Relaxed structures: Fm-3m MgO(100) on Fdd2 Ba3P4(110)

8 cells of MgO(100) on 1 of Ba3P4(110), with [011] along [001]; the film is strained by +4.5% and −0.8% in the plane and −0.8% along its normal. The learned potential PET-MAD placed the film on the substrate, for up to three pairs of terminations. DFT then relaxed up to 6 Å on each side of the interface, with the rest of the substrate held and the rest of the film rigid, and the same atoms of each slab alone.

The interface (24 Ba, 72 Mg, 72 O and 32 P atoms), relaxed in r2SCAN+rVV10:
200
Lattice="6.1838 0 0 0 11.7431 0 0 0 56" pbc="T T F"
P 0.297 8.518 7.321
Ba 1.533 5.775 8.045
Ba 0.134 11.534 8.034
P 6.12 2.965 8.947
P 4.807 4.76 9.003
P 1.632 8.858 9.018
Ba 4.671 8.109 9.846
Ba 3.097 2.466 10.197
P 6.155 1.508 10.743
P 4.7 11.541 10.684
P 1.533 7.465 10.868
Ba 1.596 10.559 11.823
Ba 0.042 4.645 11.917
P 0.13 7.81 12.57
P 3.222 3.838 13.037
Ba 3.145 7.019 13.676
Ba 4.691 1.049 13.796
P 4.6 4.169 14.748
P 1.676 0.127 14.796
P 3.054 10.128 14.819
Ba 1.549 3.485 15.678
Ba 0.003 9.356 15.678
P 3.054 8.584 16.537
P 4.6 2.8 16.608
P 1.676 6.842 16.561
Ba 4.691 5.92 17.56
Ba 3.145 11.694 17.68
P 3.222 3.132 18.319
P 0.13 10.903 18.786
Ba 0.053 2.341 19.425
Ba 1.599 8.114 19.545
P 4.768 7.192 20.545
P 1.508 11.234 20.497
P 6.146 5.45 20.568
Ba 3.095 4.678 21.427
Ba 4.641 10.55 21.427
P 4.768 2.164 22.31
P 6.146 3.906 22.286
P 1.508 9.865 22.358
Ba 1.599 1.242 23.309
Ba 0.053 7.016 23.429
P 0.13 10.197 24.068
P 3.208 6.249 24.459
Ba 3.117 9.386 25.223
Ba 4.665 3.463 25.282
P 4.613 6.576 26.185
P 3.047 0.766 26.361
P 1.593 2.475 26.399
Ba 0 11.574 26.967
Ba 1.565 5.913 27.159
P 4.72 5.226 28.033
P 1.715 9.283 28.196
P 3.039 11.074 28.161
Ba 3.152 2.493 29.115
Ba 4.701 8.306 29.064
P 3.291 5.535 29.672
O 2.298 2.563 31.93
O 5.353 8.466 31.924
O 5.369 2.574 32.016
Mg 3.859 4.144 32.05
Mg 0.77 9.921 32.045
Mg 0.731 1.105 32.109
Mg 0.735 4.094 32.111
Mg 3.788 6.929 32.07
Mg 0.763 6.967 32.133
O 2.29 8.463 32.099
Mg 3.795 9.939 32.133
O 2.288 11.406 32.097
O 5.377 11.389 32.064
Mg 3.851 1.087 32.162
O 2.23 5.517 32.233
O 5.433 5.536 32.175
O 0.742 1.127 34.161
O 3.831 1.124 34.176
Mg 2.292 2.6 34.159
Mg 5.376 2.601 34.161
O 0.742 4.02 34.192
O 3.833 4.037 34.17
Mg 2.284 5.521 34.21
Mg 5.382 5.531 34.187
O 0.726 7.021 34.205
O 3.841 7.004 34.184
Mg 2.284 8.451 34.169
Mg 5.372 8.453 34.156
O 0.727 9.924 34.156
O 3.841 9.928 34.175
Mg 2.272 11.39 34.174
Mg 5.39 11.382 34.169
Mg 0.739 1.124 36.25
Mg 0.737 9.923 36.249
O 2.283 11.394 36.246
O 5.38 11.397 36.248
Mg 3.833 1.121 36.252
O 2.288 2.583 36.253
O 5.377 2.583 36.255
Mg 0.738 4.047 36.256
Mg 3.835 4.05 36.253
O 2.286 5.523 36.26
O 5.378 5.52 36.258
Mg 0.735 7 36.258
Mg 3.835 6.998 36.254
O 2.286 8.466 36.256
O 5.375 8.466 36.258
Mg 3.833 9.926 36.252
O 0.74 1.12 38.331
O 3.832 1.12 38.331
Mg 2.286 2.588 38.331
Mg 5.378 2.588 38.331
O 0.74 4.056 38.331
O 3.832 4.056 38.331
Mg 2.286 5.524 38.331
Mg 5.378 5.524 38.331
O 0.74 6.992 38.331
O 3.832 6.992 38.331
Mg 2.286 8.46 38.331
Mg 5.378 8.46 38.331
O 0.74 9.927 38.331
O 3.832 9.927 38.331
Mg 2.286 11.395 38.331
Mg 5.378 11.395 38.331
Mg 0.74 1.12 40.406
Mg 3.832 1.12 40.406
O 2.286 2.588 40.406
O 5.378 2.588 40.406
Mg 0.74 4.056 40.406
Mg 3.832 4.056 40.406
O 2.286 5.524 40.406
O 5.378 5.524 40.406
Mg 0.74 6.992 40.406
Mg 3.832 6.992 40.406
O 2.286 8.46 40.406
O 5.378 8.46 40.406
Mg 0.74 9.927 40.406
Mg 3.832 9.927 40.406
O 2.286 11.395 40.406
O 5.378 11.395 40.406
O 0.74 1.12 42.48
O 3.832 1.12 42.48
Mg 2.286 2.588 42.48
Mg 5.378 2.588 42.48
O 0.74 4.056 42.48
O 3.832 4.056 42.48
Mg 2.286 5.524 42.48
Mg 5.378 5.524 42.48
O 0.74 6.992 42.48
O 3.832 6.992 42.48
Mg 2.286 8.46 42.48
Mg 5.378 8.46 42.48
O 0.74 9.927 42.48
O 3.832 9.927 42.48
Mg 2.286 11.395 42.48
Mg 5.378 11.395 42.48
O 2.284 2.587 44.542
O 5.376 2.587 44.542
O 2.284 5.523 44.542
O 5.376 5.523 44.542
O 2.284 8.459 44.542
O 5.376 8.459 44.542
O 2.284 11.395 44.542
O 5.376 11.395 44.542
Mg 0.737 1.12 44.557
Mg 3.828 1.12 44.557
Mg 0.737 4.056 44.557
Mg 3.828 4.056 44.557
Mg 0.737 6.991 44.557
Mg 3.828 6.991 44.557
Mg 0.737 9.927 44.557
Mg 3.828 9.927 44.557
O 0.737 1.12 46.614
O 3.829 1.12 46.614
Mg 2.284 2.588 46.632
Mg 5.376 2.588 46.632
O 0.737 4.055 46.614
O 3.829 4.055 46.614
Mg 2.284 5.524 46.632
Mg 5.376 5.524 46.632
O 0.737 6.991 46.614
O 3.829 6.991 46.614
Mg 2.284 8.46 46.632
Mg 5.376 8.46 46.632
O 0.737 9.927 46.614
O 3.829 9.927 46.614
Mg 2.284 11.396 46.632
Mg 5.376 11.396 46.632
Mg 0.737 1.12 48.698
Mg 3.829 1.12 48.698
O 2.284 2.588 48.719
O 5.376 2.588 48.719
Mg 0.737 4.056 48.698
Mg 3.829 4.056 48.698
O 2.284 5.524 48.719
O 5.376 5.524 48.719
Mg 0.737 6.992 48.698
Mg 3.829 6.992 48.698
O 2.284 8.46 48.719
O 5.376 8.46 48.719
Mg 0.737 9.927 48.698
Mg 3.829 9.927 48.698
O 2.284 11.395 48.719
O 5.376 11.395 48.719

The strained slab of Fm-3m MgO(100) alone (72 Mg and 72 O atoms), relaxed in r2SCAN+rVV10:
144
Lattice="6.1838 0 0 0 11.7431 0 0 0 30.24" pbc="T T F"
Mg 0.742 1.124 6.832
Mg 3.834 1.124 6.832
O 2.288 2.591 6.789
O 5.38 2.591 6.789
Mg 0.742 4.059 6.832
Mg 3.834 4.059 6.832
O 2.288 5.527 6.789
O 5.38 5.527 6.789
Mg 0.742 6.995 6.832
Mg 3.834 6.995 6.832
O 2.288 8.463 6.789
O 5.38 8.463 6.789
Mg 0.742 9.931 6.832
Mg 3.834 9.931 6.832
O 2.288 11.399 6.789
O 5.38 11.399 6.789
O 0.742 1.124 8.894
O 3.834 1.124 8.894
Mg 2.288 2.591 8.886
Mg 5.38 2.591 8.886
O 0.742 4.059 8.894
O 3.834 4.059 8.894
Mg 2.288 5.527 8.886
Mg 5.38 5.527 8.886
O 0.742 6.995 8.894
O 3.834 6.995 8.894
Mg 2.288 8.463 8.886
Mg 5.38 8.463 8.886
O 0.742 9.931 8.894
O 3.834 9.931 8.894
Mg 2.288 11.399 8.886
Mg 5.38 11.399 8.886
Mg 0.742 1.124 10.969
Mg 3.834 1.124 10.969
O 2.288 2.591 10.968
O 5.38 2.591 10.968
Mg 0.742 4.059 10.969
Mg 3.834 4.059 10.969
O 2.288 5.527 10.968
O 5.38 5.527 10.968
Mg 0.742 6.995 10.969
Mg 3.834 6.995 10.969
O 2.288 8.463 10.968
O 5.38 8.463 10.968
Mg 0.742 9.931 10.969
Mg 3.834 9.931 10.969
O 2.288 11.399 10.968
O 5.38 11.399 10.968
O 0.742 1.124 13.045
O 3.834 1.124 13.045
Mg 2.288 2.591 13.045
Mg 5.38 2.591 13.045
O 0.742 4.059 13.045
O 3.834 4.059 13.045
Mg 2.288 5.527 13.045
Mg 5.38 5.527 13.045
O 0.742 6.995 13.045
O 3.834 6.995 13.045
Mg 2.288 8.463 13.045
Mg 5.38 8.463 13.045
O 0.742 9.931 13.045
O 3.834 9.931 13.045
Mg 2.288 11.399 13.045
Mg 5.38 11.399 13.045
Mg 0.742 1.124 15.12
Mg 3.834 1.124 15.12
O 2.288 2.591 15.12
O 5.38 2.591 15.12
Mg 0.742 4.059 15.12
Mg 3.834 4.059 15.12
O 2.288 5.527 15.12
O 5.38 5.527 15.12
Mg 0.742 6.995 15.12
Mg 3.834 6.995 15.12
O 2.288 8.463 15.12
O 5.38 8.463 15.12
Mg 0.742 9.931 15.12
Mg 3.834 9.931 15.12
O 2.288 11.399 15.12
O 5.38 11.399 15.12
O 0.742 1.124 17.195
O 3.834 1.124 17.195
Mg 2.288 2.591 17.195
Mg 5.38 2.591 17.195
O 0.742 4.059 17.195
O 3.834 4.059 17.195
Mg 2.288 5.527 17.195
Mg 5.38 5.527 17.195
O 0.742 6.995 17.195
O 3.834 6.995 17.195
Mg 2.288 8.463 17.195
Mg 5.38 8.463 17.195
O 0.742 9.931 17.195
O 3.834 9.931 17.195
Mg 2.288 11.399 17.195
Mg 5.38 11.399 17.195
Mg 0.739 1.123 19.272
Mg 3.831 1.123 19.272
O 2.286 2.591 19.256
O 5.378 2.591 19.256
Mg 0.739 4.059 19.272
Mg 3.831 4.059 19.272
O 2.286 5.527 19.256
O 5.378 5.527 19.256
Mg 0.739 6.995 19.272
Mg 3.831 6.995 19.272
O 2.286 8.463 19.256
O 5.378 8.463 19.256
Mg 0.739 9.931 19.272
Mg 3.831 9.931 19.272
O 2.286 11.398 19.256
O 5.378 11.398 19.256
O 0.74 1.123 21.329
O 3.832 1.123 21.329
Mg 2.286 2.592 21.347
Mg 5.378 2.592 21.347
O 0.74 4.059 21.329
O 3.832 4.059 21.329
Mg 2.286 5.528 21.347
Mg 5.378 5.528 21.347
O 0.74 6.995 21.329
O 3.832 6.995 21.329
Mg 2.286 8.463 21.347
Mg 5.378 8.463 21.347
O 0.74 9.93 21.329
O 3.832 9.93 21.329
Mg 2.286 11.399 21.347
Mg 5.378 11.399 21.347
Mg 0.74 1.123 23.413
Mg 3.832 1.123 23.413
O 2.287 2.591 23.434
O 5.379 2.591 23.434
Mg 0.74 4.059 23.413
Mg 3.832 4.059 23.413
O 2.287 5.527 23.434
O 5.379 5.527 23.434
Mg 0.74 6.995 23.413
Mg 3.832 6.995 23.413
O 2.287 8.463 23.434
O 5.379 8.463 23.434
Mg 0.74 9.931 23.413
Mg 3.832 9.931 23.413
O 2.287 11.399 23.434
O 5.379 11.399 23.434
